Relaxed surfaces of YBr2 (I4/mmm)

Miller indices refer to the conventional cell with roughly a = 3.5 Å, c = 12.7 Å. A slab's termination, or an adsorbate's site, needn't be the most stable one. Unless it was free, the lattice is the bulk crystal's, which may come from another functional.

A (001) slab (4 Br and 2 Y atoms), relaxed in r2SCAN+rVV10:
6
Lattice="3.5233 0 0 0 3.5233 0 0 0 25.0859" pbc="T T F"
Br 0 0 7.632
Y 1.762 1.762 9.324
Br 0 0 11.011
Br 1.762 1.762 14.075
Y 0 0 15.762
Br 1.762 1.762 17.454

A (107) slab (20 Br and 10 Y atoms), relaxed in r2SCAN+rVV10:
30
Lattice="3.5233 0 0 -1.7617 13.8993 0 0 0 31.297" pbc="T T F"
Br 0 2.451 7.702
Br 0 6.532 8.047
Y 1.762 4.516 8.746
Br 1.762 13.011 9.216
Y 1.762 1.359 10.064
Br 1.762 9.817 10.817
Br 0 3.74 10.88
Y 0 12.169 11.524
Br 0 0.555 12.319
Br 1.762 6.681 12.458
Y 0 9.02 13.138
Br 1.762 11.341 13.842
Br 1.762 3.551 14.171
Y 0 5.891 14.808
Br 1.762 8.241 15.45
Br 1.762 0.467 15.847
Y 0 2.817 16.489
Br 1.762 5.156 17.126
Br 0 11.266 17.455
Y 1.762 13.587 18.159
Br 1.762 2.027 18.839
Br 0 8.153 18.978
Y 1.762 10.438 19.773
Br 0 4.968 20.417
Br 0 12.79 20.48
Y 1.762 7.349 21.233
Br 0 9.596 22.081
Y 1.762 4.192 22.551
Br 0 2.176 23.25
Br 0 6.257 23.595
